Relaxed surfaces of V7W2Mo2 (C2/m)

Miller indices refer to the conventional cell with roughly a = 12.7 Å, b = 4.3 Å, c = 6.7 Å, beta = 120.2°. A slab's termination, or an adsorbate's site, needn't be the most stable one. Unless it was free, the lattice is the bulk crystal's, which may come from another functional.

A (010) slab (10 Mo, 35 V and 10 W atoms, net moment 0.1 μB), relaxed in r2SCAN:
55
Lattice="6.6551 0 0 0.1716 10.9264 0 0 0 23.3033" pbc="T T F"
V 0 0 7.413
V 2.432 0.975 7.436
V 4.932 2.004 7.415
Mo 0.653 2.993 7.389
Mo 6.174 7.933 7.389
V 1.895 8.922 7.415
V 4.395 9.951 7.436
V 3.047 4.011 7.487
W 5.531 4.935 7.453
W 1.296 5.992 7.453
V 3.779 6.916 7.487
W 4.582 0.507 9.51
V 0.349 1.516 9.498
Mo 2.779 2.504 9.511
V 5.193 3.49 9.506
V 0.986 4.48 9.513
V 3.413 5.463 9.513
V 5.841 6.447 9.513
V 1.633 7.437 9.506
Mo 4.048 8.423 9.511
V 6.478 9.411 9.498
W 2.245 10.419 9.51
V 0 0 11.652
V 2.434 0.992 11.652
V 4.914 1.966 11.652
Mo 0.64 2.958 11.652
V 3.084 3.962 11.652
W 5.501 4.949 11.652
W 1.326 5.978 11.652
V 3.742 6.965 11.652
Mo 6.187 7.969 11.652
V 1.912 8.96 11.652
V 4.393 9.935 11.652
W 4.582 0.507 13.793
V 0.349 1.516 13.805
Mo 2.779 2.504 13.792
V 5.193 3.49 13.797
V 0.986 4.48 13.79
V 3.413 5.463 13.79
V 5.841 6.447 13.79
V 1.633 7.437 13.797
Mo 4.048 8.423 13.792
V 6.478 9.411 13.805
W 2.245 10.419 13.793
V 3.047 4.011 15.816
W 5.531 4.935 15.85
W 1.296 5.992 15.85
V 3.779 6.916 15.816
V 0 0 15.891
V 2.432 0.975 15.867
V 4.932 2.004 15.889
Mo 0.653 2.993 15.914
Mo 6.174 7.933 15.914
V 1.895 8.922 15.889
V 4.395 9.951 15.867

A (51-1) slab (10 Mo, 35 V and 10 W atoms, net moment 0.1 μB), relaxed in r2SCAN:
55
Lattice="7.9134 0 0 -0.6044 9.0764 0 0 0 23.4562" pbc="T T F"
Mo 1.936 1.719 7.413
Mo 6.85 2.492 7.412
V 0.163 6.674 7.398
V 7.796 0.13 7.518
V 4.931 0.869 7.5
V 3.928 3.34 7.457
V 1.043 4.082 7.512
V 6.001 4.991 7.456
W 3.058 5.822 7.47
W 5.147 7.487 7.465
V 2.255 8.32 7.481
V 1.633 6.217 9.537
V 6.359 0.469 9.569
W 3.432 1.301 9.569
V 0.474 2.095 9.571
V 5.481 2.924 9.564
V 2.544 3.747 9.589
Mo 7.523 4.581 9.551
Mo 4.557 5.382 9.569
V 6.616 7.057 9.554
V 3.721 7.886 9.563
W 0.749 8.691 9.575
V 7.818 0.019 11.72
V 4.905 0.841 11.734
V 1.986 1.677 11.749
W 6.941 2.484 11.735
V 4.029 3.325 11.728
W 1.117 4.167 11.721
V 6.072 4.974 11.707
V 3.153 5.81 11.722
V 0.24 6.632 11.736
Mo 5.208 7.467 11.721
Mo 2.245 8.261 11.735
V 6.424 0.434 13.919
Mo 3.501 1.269 13.887
Mo 0.535 2.07 13.906
V 5.514 2.904 13.867
V 2.577 3.727 13.892
V 7.584 4.556 13.885
W 4.626 5.349 13.888
V 1.699 6.182 13.887
W 6.704 7.036 13.881
V 3.733 7.842 13.893
V 0.838 8.67 13.903
V 7.014 2.569 15.944
V 0.262 6.521 15.938
W 4.999 0.829 15.986
V 2.057 1.66 16
V 4.13 3.311 15.999
Mo 1.207 4.159 16.044
Mo 6.121 4.932 16.044
V 3.127 5.782 15.956
V 5.199 7.407 15.975
W 2.306 8.24 15.991
V 7.291 9.054 16.058

A (112) slab (10 Mo, 35 V and 10 W atoms, net moment 8.6 μB), relaxed in r2SCAN:
55
Lattice="6.7036 0 0 0.4836 10.8345 0 0 0 23.3673" pbc="T T F"
W 4.592 0.507 7.434
V 2.873 2.45 7.431
V 5.31 3.467 7.418
Mo 2.631 10.362 7.396
V 0.395 1.4 7.49
V 1.107 4.455 7.458
V 3.592 5.53 7.508
W 6.073 6.437 7.498
Mo 1.857 7.392 7.45
V 4.313 8.376 7.509
V 6.839 9.356 7.493
V 2.491 0.978 9.534
V 4.958 1.97 9.518
Mo 0.736 2.966 9.5
W 3.227 3.965 9.509
V 5.72 4.945 9.539
V 1.507 5.941 9.527
V 3.954 6.906 9.549
V 2.226 8.862 9.534
V 6.431 7.854 9.557
W 4.703 9.845 9.57
Mo 0.509 10.815 9.561
V 4.58 0.465 11.691
V 0.373 1.477 11.661
W 2.86 2.439 11.695
Mo 5.346 3.427 11.685
V 1.112 4.417 11.679
V 3.608 5.419 11.688
Mo 6.078 6.409 11.682
W 1.859 7.397 11.672
V 4.347 8.36 11.706
V 6.843 9.371 11.676
V 2.602 10.335 11.684
V 2.493 0.974 13.833
V 4.992 1.982 13.81
V 0.765 2.93 13.818
V 3.212 3.895 13.84
V 5.703 4.891 13.828
V 6.465 7.866 13.849
V 2.229 8.858 13.834
Mo 4.694 9.856 13.807
W 0.5 10.826 13.797
W 1.492 5.871 13.859
Mo 3.983 6.87 13.867
V 4.585 0.48 15.875
V 0.406 1.46 15.859
Mo 2.862 2.444 15.917
W 5.35 3.399 15.869
V 1.127 4.306 15.859
V 3.613 5.381 15.909
V 6.114 6.37 15.949
V 1.847 7.387 15.936
V 4.325 8.436 15.877
W 6.831 9.329 15.934
Mo 2.573 10.309 15.971

A (40-3) slab (10 Mo, 35 V and 10 W atoms, net moment 0.6 μB), relaxed in r2SCAN:
55
Lattice="4.2816 0 0 2.1408 16.7771 0 0 0 23.4918" pbc="T T F"
V 4.282 1.422 7.395
Mo 4.281 4.488 7.434
Mo 2.141 15.172 7.419
V 2.141 3.066 7.47
V 2.141 6.055 7.53
W 4.282 7.556 7.459
V 2.141 9.042 7.459
V 4.282 10.64 7.528
W 2.141 12.065 7.524
V 4.281 13.61 7.533
V 4.282 16.606 7.498
W 2.141 1.483 9.534
V 4.281 2.997 9.523
V 2.141 4.531 9.593
W 4.282 6.024 9.611
V 2.141 7.566 9.608
Mo 4.282 9.113 9.586
V 2.141 10.614 9.619
V 4.282 12.144 9.602
V 2.141 13.666 9.581
Mo 4.282 15.159 9.588
V 2.141 16.703 9.553
V 4.282 1.492 11.717
Mo 2.141 3.033 11.711
V 4.281 4.523 11.743
V 2.141 6.066 11.746
V 4.282 7.61 11.749
W 2.141 12.188 11.746
V 4.282 13.693 11.731
W 4.282 16.722 11.746
Mo 2.141 9.099 11.781
V 4.282 10.641 11.775
V 2.141 15.217 11.761
V 2.141 1.519 13.873
Mo 4.282 3.02 13.906
V 2.141 4.567 13.884
W 4.282 6.108 13.88
V 2.141 7.602 13.898
V 4.282 12.207 13.939
Mo 2.141 13.751 13.903
V 4.282 15.244 13.911
V 2.141 16.766 13.89
V 4.282 9.136 13.969
W 2.141 10.649 13.958
W 2.141 0.068 15.967
V 4.282 1.493 15.964
V 2.141 3.09 16.032
W 4.282 4.577 16.033
V 2.141 6.078 15.962
V 2.141 9.067 16.021
V 2.141 12.304 15.994
V 2.141 15.3 15.959
Mo 4.282 7.644 16.058
V 4.282 10.711 16.097
Mo 4.281 13.738 16.072

A (10-1) slab (16 Mo, 56 V and 16 W atoms, net moment 7.8 μB), relaxed in r2SCAN:
88
Lattice="4.2816 0 0 0 21.8556 0 0 0 28.0485" pbc="T T F"
V 0 21.769 7.537
V 2.141 20.209 7.846
V 2.141 9.32 7.898
Mo 0 18.815 8.016
Mo 0 7.818 8.076
V 2.141 6.425 8.445
V 2.141 17.348 8.419
W 0 4.896 8.683
W 0 15.825 8.678
V 2.141 3.472 8.921
V 2.141 14.442 8.936
V 0 12.862 9.14
V 0 1.993 9.179
W 2.141 0.462 9.391
W 2.141 11.424 9.488
V 0 9.916 9.754
V 0 20.808 9.788
Mo 2.141 8.387 10.144
Mo 2.141 19.303 10.138
V 0 6.911 10.415
V 0 17.817 10.417
V 2.141 5.408 10.7
V 2.141 16.326 10.712
V 0 3.916 11.009
V 0 14.834 11.01
Mo 2.141 2.427 11.252
Mo 2.141 13.353 11.261
V 0 0.916 11.585
V 0 11.847 11.596
W 2.141 10.346 11.942
W 2.141 21.276 11.933
V 0 8.884 12.27
V 0 19.804 12.26
V 2.141 7.358 12.514
V 2.141 18.283 12.512
W 0 5.894 12.808
W 0 16.823 12.808
V 2.141 4.386 13.099
V 2.141 15.308 13.104
Mo 0 2.856 13.413
Mo 0 13.779 13.417
V 2.141 1.401 13.693
V 2.141 12.323 13.708
V 0 10.818 14.039
V 0 21.757 14.009
V 2.141 20.251 14.341
V 2.141 9.318 14.356
Mo 0 7.862 14.635
Mo 0 18.795 14.631
V 2.141 6.333 14.95
V 2.141 17.266 14.944
W 0 4.825 15.24
W 0 15.752 15.241
V 2.141 3.361 15.535
V 2.141 14.292 15.536
V 0 1.834 15.779
V 0 12.77 15.789
W 2.141 0.372 16.107
W 2.141 11.298 16.116
V 0 9.802 16.463
V 0 20.727 16.452
Mo 2.141 8.291 16.797
Mo 2.141 19.222 16.787
V 0 6.803 17.04
V 0 17.74 17.039
V 2.141 5.311 17.348
V 2.141 16.249 17.336
V 0 3.808 17.634
V 0 14.757 17.632
Mo 2.141 2.332 17.904
Mo 2.141 13.271 17.911
V 0 0.803 18.295
V 0 11.766 18.261
W 2.141 21.15 18.561
W 2.141 10.256 18.658
V 0 8.726 18.87
V 0 19.713 18.908
V 2.141 7.247 19.127
V 2.141 18.133 19.113
W 0 5.823 19.366
W 0 16.75 19.37
V 2.141 4.293 19.603
V 2.141 15.227 19.629
Mo 0 2.9 19.972
Mo 0 13.759 20.033
V 2.141 1.399 20.15
V 2.141 12.365 20.203
V 0 10.806 20.512

A (111) slab (16 Mo, 56 V and 16 W atoms, net moment 6.4 μB), relaxed in r2SCAN:
88
Lattice="7.9134 0 0 -3.1359 13.0354 0 0 0 26.8129" pbc="T T F"
V 0.072 0.139 7.534
V 0.082 4.331 7.791
V -1.53 10.87 7.81
V 1.624 2.143 8.125
V 0.037 8.648 8.131
W -0.138 12.961 8.297
W 1.53 6.463 8.355
Mo 2.949 4.26 8.537
Mo 1.367 10.786 8.519
V 4.413 2.035 8.811
V 2.856 8.577 8.829
V 4.391 6.372 9.061
V 2.738 12.861 9.11
Mo 5.838 4.228 9.28
Mo 4.262 10.749 9.262
W 7.333 2.054 9.519
W 5.769 8.578 9.56
V -0.646 6.34 9.818
V -2.225 12.861 9.852
V 0.886 4.148 10.106
V -0.705 10.657 10.113
V 2.337 1.967 10.399
V 0.772 8.486 10.396
V 2.267 6.295 10.663
V 0.678 12.813 10.675
V 3.794 4.104 10.918
V 2.207 10.613 10.929
W 5.258 1.903 11.234
W 3.693 8.421 11.229
Mo 5.203 6.226 11.485
Mo 3.625 12.741 11.505
V 6.705 4.053 11.748
V 5.126 10.563 11.781
V 0.294 1.851 12.05
V -1.271 8.359 12.057
Mo 0.233 6.185 12.303
Mo -1.337 12.697 12.31
W 1.739 3.995 12.569
W 0.166 10.504 12.578
V 3.208 1.79 12.866
V 1.639 8.307 12.866
V 3.178 6.102 13.133
V 1.603 12.612 13.134
V 4.639 3.932 13.401
V 3.06 10.44 13.412
V 6.096 1.76 13.679
V 4.521 8.27 13.68
V 6.059 6.065 13.947
V 4.491 12.582 13.947
W -0.381 3.868 14.235
W -1.954 10.377 14.244
Mo 1.122 1.675 14.503
Mo -0.448 8.187 14.51
V 1.057 6.013 14.756
V -0.509 12.521 14.763
V 2.572 3.81 15.032
V 0.994 10.319 15.065
Mo 4.074 1.631 15.308
Mo 2.496 8.146 15.328
W 4.005 5.952 15.584
W 2.44 12.47 15.579
V 5.492 3.759 15.884
V 3.905 10.269 15.895
V 7.021 1.559 16.138
V 5.432 8.077 16.15
V -0.987 5.886 16.416
V -2.552 12.405 16.414
V 0.49 3.715 16.7
V -1.101 10.224 16.706
V 2.011 1.511 16.961
V 0.431 8.032 16.995
W 1.929 5.794 17.253
W 0.365 12.318 17.294
Mo 1.86 10.144 17.533
Mo 3.436 3.623 17.551
V 4.96 1.511 17.703
V 3.307 8 17.752
V 4.843 5.795 17.984
V 3.285 12.337 18.002
Mo 6.332 3.586 18.294
Mo 4.75 10.112 18.276
W -0.077 1.411 18.516
W -1.745 7.909 18.458
V -0.251 5.725 18.682
V -1.839 12.229 18.688
V 1.315 3.502 19.003
V -0.297 10.042 19.022
V 2.849 1.198 19.279

A (20-1) slab (8 Mo, 28 V and 8 W atoms, net moment 5.1 μB), relaxed in r2SCAN:
44
Lattice="4.2816 0 0 0 12.8837 0 0 0 26.0281" pbc="T T F"
V 0 0.063 7.579
V 2.141 1.596 8.077
V 0 8.021 8.127
Mo 0 2.944 8.435
Mo 2.141 9.442 8.474
V 2.141 4.343 8.975
V 0 10.739 9.017
W 2.141 12.266 9.383
W 0 5.781 9.456
V 0 0.784 9.912
V 2.141 7.205 9.871
V 2.141 2.202 10.484
V 0 8.615 10.486
W 0 3.616 10.977
W 2.141 10.048 10.978
V 2.141 5.062 11.483
V 0 11.51 11.499
Mo 2.141 0.082 11.988
Mo 0 6.524 11.983
V 0 1.475 12.508
V 2.141 7.91 12.509
V 2.141 2.925 13.013
V 0 9.348 13.015
V 0 4.363 13.519
V 2.141 10.798 13.52
Mo 2.141 5.749 14.045
Mo 0 12.191 14.04
V 2.141 0.763 14.529
V 0 7.21 14.545
W 0 2.225 15.051
W 2.141 8.657 15.051
V 2.141 3.658 15.542
V 0 10.071 15.544
V 2.141 11.489 16.117
V 0 5.068 16.157
W 0 0.007 16.645
W 2.141 6.492 16.572
V 2.141 1.534 17.011
V 0 7.93 17.053
Mo 0 2.831 17.554
Mo 2.141 9.329 17.593
V 2.141 4.252 17.901
V 0 10.677 17.951
V 2.141 12.21 18.449

A (40-1) slab (16 Mo, 56 V and 16 W atoms, net moment 14.4 μB), relaxed in r2SCAN:
88
Lattice="4.2816 0 0 0 22.9102 0 0 0 27.4358" pbc="T T F"
V 0 0.046 7.541
V 2.141 8.749 7.84
V 0 20.187 7.844
V 2.141 5.999 8.175
V 0 17.523 8.163
Mo 2.141 3.534 8.396
Mo 0 15.041 8.4
V 2.141 0.987 8.697
V 0 12.404 8.664
W 2.141 21.321 8.842
W 0 9.782 8.873
W 0 7.163 9.111
W 2.141 18.663 9.123
V 2.141 16.042 9.449
V 0 4.568 9.46
Mo 2.141 13.452 9.648
Mo 0 1.987 9.678
V 2.141 10.826 9.888
V 0 22.29 9.947
V 2.141 8.153 10.248
V 0 19.647 10.274
V 2.141 5.557 10.55
V 0 17.043 10.552
V 2.141 2.997 10.826
V 0 14.456 10.784
V 0 11.819 11.091
V 2.141 0.358 11.164
Mo 0 9.234 11.387
Mo 2.141 20.696 11.437
V 0 6.606 11.72
V 2.141 18.085 11.732
W 0 3.992 12.021
W 2.141 15.46 11.995
W 2.141 12.785 12.242
W 0 1.326 12.308
V 2.141 10.194 12.553
V 0 21.649 12.605
Mo 2.141 7.575 12.837
Mo 0 19.038 12.867
V 2.141 5.003 13.118
V 0 16.467 13.112
V 2.141 2.358 13.45
V 0 13.806 13.406
V 0 11.212 13.683
V 2.141 22.665 13.752
V 0 8.61 13.986
V 2.141 20.072 14.03
V 0 5.965 14.318
V 2.141 17.411 14.323
Mo 0 3.393 14.598
Mo 2.141 14.84 14.569
V 2.141 12.229 14.831
V 0 0.774 14.883
W 2.141 9.642 15.128
W 0 21.092 15.194
W 2.141 6.976 15.415
W 0 18.418 15.441
V 2.141 4.361 15.715
V 0 15.793 15.704
Mo 2.141 1.734 16.048
Mo 0 13.182 15.999
V 0 10.609 16.272
V 2.141 22.059 16.345
V 0 7.971 16.61
V 2.141 19.422 16.651
V 0 5.411 16.886
V 2.141 16.835 16.884
V 0 2.814 17.188
V 2.141 14.231 17.162
V 0 0.142 17.548
V 2.141 11.587 17.489
Mo 2.141 8.981 17.758
Mo 0 20.426 17.788
V 2.141 6.4 17.976
V 0 17.836 17.987
W 2.141 3.804 18.325
W 0 15.214 18.313
W 2.141 1.185 18.562
W 0 12.557 18.594
V 0 9.98 18.739
V 2.141 21.474 18.772
Mo 0 7.434 19.04
Mo 2.141 18.837 19.036
V 0 4.969 19.261
V 2.141 16.354 19.273
V 0 2.219 19.596
V 2.141 13.691 19.592
V 2.141 10.921 19.895

A (11-2) slab (8 Mo, 28 V and 8 W atoms, net moment 3.1 μB), relaxed in r2SCAN:
44
Lattice="6.7036 0 0 -0.7507 9.0654 0 0 0 24.7119" pbc="T T F"
Mo 5.912 4.961 7.601
V 3.82 2.824 7.703
V 1.653 0.663 7.921
V 5.551 7.448 8.163
W 3.455 5.282 8.342
V 1.305 3.156 8.494
W 5.954 0.977 8.73
V 3.094 7.758 9.027
V 0.94 5.637 9.222
V 5.571 3.503 9.45
Mo 3.463 1.289 9.627
Mo 0.609 8.132 9.893
V 5.166 5.956 10.184
V 3.103 3.794 10.379
V 0.983 1.592 10.597
W 4.84 8.458 10.852
V 2.726 6.284 11.085
W 0.619 4.116 11.3
V 5.209 1.898 11.555
V 2.35 8.788 11.74
V 0.282 6.613 12.002
Mo 4.836 4.449 12.248
Mo 2.751 2.218 12.464
V 0.602 0.055 12.71
V 4.486 6.945 12.972
V 2.378 4.77 13.157
W 0.265 2.551 13.411
V 4.862 0.383 13.627
W 1.997 7.275 13.86
V -0.099 5.076 14.115
V 4.484 2.874 14.333
V 2.422 0.712 14.528
Mo -0.476 7.601 14.819
Mo 4.125 5.379 15.085
V 2.016 3.164 15.262
V -0.057 1.031 15.49
V 3.743 7.975 15.685
W 1.633 5.691 15.981
V 6.283 3.512 16.218
W 4.133 1.386 16.37
V 1.286 8.285 16.548
V 5.935 6.004 16.791
V 3.767 3.844 17.009
Mo 1.675 1.707 17.111

A (110) slab (12 Mo, 42 V and 12 W atoms, net moment 4.8 μB), relaxed in r2SCAN:
66
Lattice="6.7036 0 0 -0.2671 11.6504 0 0 0 26.6995" pbc="T T F"
V 6.673 0.077 7.558
V 2.947 3.269 7.94
V 6.162 9.057 7.88
V 2.568 0.538 8.196
V 5.705 6.342 8.223
Mo 5.417 3.814 8.513
Mo 1.871 9.713 8.464
V 1.538 7.149 8.869
V 4.963 1.332 8.966
W 1.115 4.611 9.246
W 4.35 10.415 9.19
W 0.782 1.967 9.523
W 3.978 7.808 9.563
V 3.631 5.23 9.896
V 0.129 11.057 9.917
Mo 3.245 2.648 10.3
Mo 6.468 8.458 10.268
V 2.88 0.066 10.626
V 6.1 5.908 10.623
V 5.714 3.317 10.991
V 2.233 9.134 10.973
V 1.872 6.584 11.339
V 5.356 0.744 11.373
V 1.5 3.994 11.732
V 4.719 9.814 11.731
V 1.095 1.392 12.093
V 4.322 7.219 12.087
Mo 3.966 4.693 12.442
Mo 0.482 10.506 12.442
V 3.6 2.091 12.819
V 0.123 7.919 12.806
W 6.448 5.363 13.156
W 2.959 11.183 13.161
W 6.076 2.729 13.543
W 2.594 8.559 13.539
V 5.697 0.173 13.893
V 2.22 6 13.881
Mo 1.854 3.399 14.257
Mo 5.071 9.236 14.257
V 1.498 0.872 14.612
V 4.725 6.699 14.606
V 4.32 4.097 14.967
V 0.833 9.928 14.968
V 0.464 7.347 15.326
V 3.948 1.507 15.36
V 0.106 4.775 15.709
V 3.32 10.608 15.727
V 6.424 2.184 16.076
V 2.94 8.026 16.073
Mo 2.575 5.444 16.4
Mo 5.789 11.284 16.431
V 2.188 2.861 16.803
V 5.424 8.685 16.783
W 1.842 0.283 17.136
W 5.038 6.124 17.177
W 4.705 3.48 17.453
W 1.203 9.327 17.51
V 0.856 6.759 17.734
V 4.282 0.942 17.83
Mo 0.402 4.278 18.187
Mo 3.681 10.028 18.235
V 0.114 1.749 18.476
V 3.251 7.553 18.504
V 2.873 4.822 18.759
V 6.094 10.685 18.819
V 5.85 8.015 19.141

A (310) slab (8 Mo, 28 V and 8 W atoms, net moment 3.9 μB), relaxed in r2SCAN with the first 16 atoms held:
44
Lattice="6.6551 0 0 -3.2417 8.4318 0 0 0 25.5943" pbc="T T F"
V -0.811 5.815 10.902
W -1.16 3.208 11.142
V 5.157 0.63 11.415
V 1.669 6.449 11.647
W 1.332 3.871 11.921
V 0.983 1.265 12.161
Mo -2.611 7.089 12.4
V 3.755 4.513 12.676
V 3.413 1.909 12.918
V -0.17 7.737 13.161
Mo -0.459 5.161 13.437
V -0.811 2.553 13.676
W 2.253 8.379 13.916
V 1.916 5.801 14.189
V 1.669 3.188 14.422
W 1.332 0.61 14.695
V 3.385 8.381 7.537
V 3.108 5.719 7.848
Mo 2.798 3.149 8.066
V 2.476 0.599 8.271
W -1.161 6.434 8.427
V 5.156 3.875 8.688
V 4.849 1.296 8.949
W 1.306 7.124 9.136
V 0.991 4.551 9.415
Mo 0.601 1.927 9.566
V -2.92 7.753 9.893
V 3.409 5.163 10.152
V 3.071 2.586 10.387
Mo -0.481 8.418 10.67
V -2.25 6.44 14.957
Mo 4.065 3.821 15.17
V 3.759 1.235 15.461
V 0.186 7.08 15.691
V -0.153 4.474 15.96
Mo -0.43 1.863 16.227
V 2.565 7.716 16.434
W 2.283 5.12 16.635
V 1.949 2.55 16.952
V -1.533 8.38 17.154
W -1.969 5.862 17.349
V 4.405 3.237 17.555
Mo 4.003 0.619 17.769
V 0.47 6.428 17.997

A (001) slab (4 Mo, 14 V and 4 W atoms, net moment 1.1 μB), relaxed in r2SCAN:
22
Lattice="4.2816 0 0 2.1408 6.3526 0 0 0 25.6591" pbc="T T F"
V 4.282 3.085 7.61
Mo 4.282 5.697 8.062
W 2.141 1.945 8.53
V 2.141 4.537 8.969
V 4.282 0.832 9.425
V 4.282 3.438 9.966
V 4.282 5.992 10.427
V 2.141 2.275 11.022
W 2.141 4.915 11.519
Mo 4.282 1.174 12.013
V 4.282 3.766 12.554
V 2.141 0.069 13.105
Mo 2.141 2.662 13.646
W 2.141 5.273 14.14
V 4.282 1.561 14.637
V 4.282 4.196 15.232
V 2.141 0.398 15.693
V 2.141 3.004 16.234
V 2.141 5.652 16.69
W 4.282 1.89 17.129
Mo 4.282 4.492 17.597
V 2.141 0.751 18.049

A (100) slab (8 Mo, 28 V and 8 W atoms, net moment 0.7 μB), relaxed in r2SCAN with the first 18 atoms held:
44
Lattice="6.6551 0 0 0 8.5633 0 0 0 25.6664" pbc="T T F"
W 4.745 2.141 10.843
W 4.745 6.422 10.843
V 2.602 0 11.325
V 2.602 4.282 11.325
V 0.513 2.141 11.834
V 0.513 6.422 11.834
V 5.083 0 12.305
V 5.083 4.282 12.305
Mo 2.955 2.141 12.833
Mo 2.955 6.422 12.833
Mo 0.802 0 13.292
Mo 0.802 4.282 13.292
V 5.329 2.141 13.821
V 5.329 6.422 13.821
V 3.244 0 14.292
V 3.244 4.282 14.292
V 1.154 2.141 14.8
V 1.154 6.422 14.8
Mo 5.938 0 7.58
Mo 4.065 2.228 7.965
Mo 4.065 6.336 7.965
V 1.754 0 8.4
V 1.614 4.282 8.383
V 6.383 2.108 8.86
V 6.383 6.455 8.86
V 4.363 0 9.323
V 4.364 4.282 9.301
W 2.264 2.153 9.785
W 2.264 6.411 9.785
V 0.161 0 10.314
V 0.182 4.282 10.332
W 5.67 0 15.256
W 5.664 4.282 15.32
V 3.559 2.154 15.813
V 3.559 6.409 15.813
W 1.509 0 16.297
W 1.47 4.282 16.327
V 6.04 2.072 16.783
V 6.04 6.491 16.783
V 4.001 0 17.203
V 3.89 4.282 17.184
V 1.939 2.107 17.663
V 1.939 6.456 17.663
Mo 6.361 0 18.114

A (31-1) slab (8 Mo, 28 V and 8 W atoms, net moment 4.9 μB), relaxed in r2SCAN with the first 16 atoms held:
44
Lattice="6.7883 0 0 -1.9961 7.6575 0 0 0 26.444" pbc="T T F"
W 5.478 0.27 11.183
V 5.464 3.326 11.448
V -1.29 6.348 11.723
V 0.711 1.701 12.021
Mo 0.742 4.756 12.267
Mo 2.7 0.156 12.541
V 2.731 3.21 12.787
V 2.736 6.221 13.085
V 4.766 1.585 13.36
W 4.752 4.641 13.625
V 0 0 13.901
W 0.04 3.016 14.178
V 0.026 6.072 14.443
V 2.056 1.436 14.718
V 2.062 4.447 15.015
Mo 2.092 7.502 15.262
V 0.036 3.833 7.515
W 0.154 6.836 7.854
V 2.079 2.153 7.986
W 2.096 5.172 8.233
V 4.098 0.544 8.501
V 4.092 3.584 8.795
V 4.104 6.592 9.003
Mo 6.167 1.989 9.216
Mo -0.644 5.054 9.554
V 1.415 0.426 9.814
V 1.382 3.456 10.08
V 1.443 6.476 10.388
W 3.413 1.884 10.632
V 3.441 4.902 10.901
Mo 4.062 2.897 15.535
V 4.08 5.949 15.781
V 6.083 1.318 16.078
V -0.702 4.346 16.356
W -0.679 7.382 16.614
V 1.326 2.759 16.883
W 1.393 5.761 17.172
V 3.426 1.166 17.444
V 3.435 4.188 17.666
V 3.45 7.18 17.979
Mo 5.432 2.574 18.23
Mo -1.42 5.637 18.399
V 0.656 1.106 18.635
V 0.64 3.993 18.856

A (53-1) slab (18 Mo, 63 V and 18 W atoms, net moment 21.5 μB), relaxed in r2SCAN:
99
Lattice="6.7883 0 0 -1.9005 18.4783 0 0 0 24.6951" pbc="T T F"
V 6.127 0.507 7.485
V 4.084 2.252 7.466
V 2.007 4.049 7.475
V -0.097 5.724 7.497
V 4.623 7.451 7.507
Mo 2.683 9.096 7.518
V 1.42 15.81 7.514
Mo -0.598 17.482 7.529
V 0.649 10.767 7.581
W -1.269 12.494 7.566
W 3.494 14.184 7.594
V 1.369 1.695 8.595
Mo 6.151 3.379 8.556
V 4.092 5.077 8.649
W 2.062 6.76 8.617
W -0.008 8.454 8.643
Mo 2.815 11.837 8.624
V 3.576 16.805 8.63
V 3.419 0.008 8.658
V 4.779 10.166 8.662
V 0.816 13.451 8.661
V -1.206 15.175 8.678
W 5.475 1.121 9.841
W 3.376 2.843 9.822
V 1.322 4.51 9.817
Mo 6.069 6.205 9.843
V 2.081 9.556 9.837
V -1.187 17.931 9.85
V 4.06 7.872 9.858
V 0.086 11.242 9.877
V 4.895 12.925 9.874
V 2.867 14.613 9.869
Mo 0.85 16.271 9.886
Mo 2.698 0.592 11.112
V 0.686 2.231 11.083
V 5.422 3.941 11.072
V 3.377 5.619 11.095
V 1.356 7.293 11.112
V -0.642 9.008 11.112
Mo 4.169 10.658 11.115
V 2.17 12.33 11.12
W 0.171 14.006 11.144
V 2.85 17.379 11.147
W 4.876 15.716 11.159
V 0 0 12.348
V 4.753 1.676 12.322
V 2.698 3.395 12.305
Mo 0.699 5.03 12.309
V 5.451 6.709 12.342
W 3.468 8.38 12.337
W 1.42 10.098 12.358
V -0.563 11.769 12.353
Mo 4.189 13.448 12.386
V 2.19 15.083 12.39
V 0.135 16.802 12.373
V 2.038 1.099 13.548
W 0.011 2.763 13.537
W 4.716 4.472 13.551
V 2.718 6.148 13.575
Mo 0.719 7.82 13.58
V 5.53 9.47 13.583
V 3.532 11.186 13.584
V 1.511 12.86 13.6
V -0.534 14.537 13.623
V 4.202 16.247 13.612
Mo 2.19 17.886 13.583
V 6.075 0.547 14.845
Mo 4.038 2.208 14.809
V 2.021 3.865 14.826
V -0.008 5.554 14.821
V 4.801 7.237 14.818
V 0.828 10.606 14.838
V 2.806 8.922 14.859
Mo -1.181 12.274 14.852
V 3.566 13.968 14.878
W 1.512 15.635 14.873
W -0.587 17.357 14.854
V 6.093 3.303 16.017
V 4.072 5.027 16.034
V 0.109 8.312 16.033
V 0.796 13.402 16.046
V 1.469 18.47 16.037
V 1.312 1.674 16.065
Mo 2.073 6.641 16.071
W 4.895 10.025 16.052
W 2.825 11.719 16.078
Mo -1.263 15.099 16.139
V 3.519 16.783 16.101
W 1.394 4.294 17.101
W 6.157 5.984 17.129
V 4.239 7.711 17.114
Mo 5.486 0.996 17.166
V 3.467 2.668 17.181
Mo 2.205 9.382 17.177
V 0.265 11.028 17.188
V 4.985 12.755 17.198
V 2.881 14.429 17.22
V 0.803 16.227 17.229
V -1.24 17.971 17.21
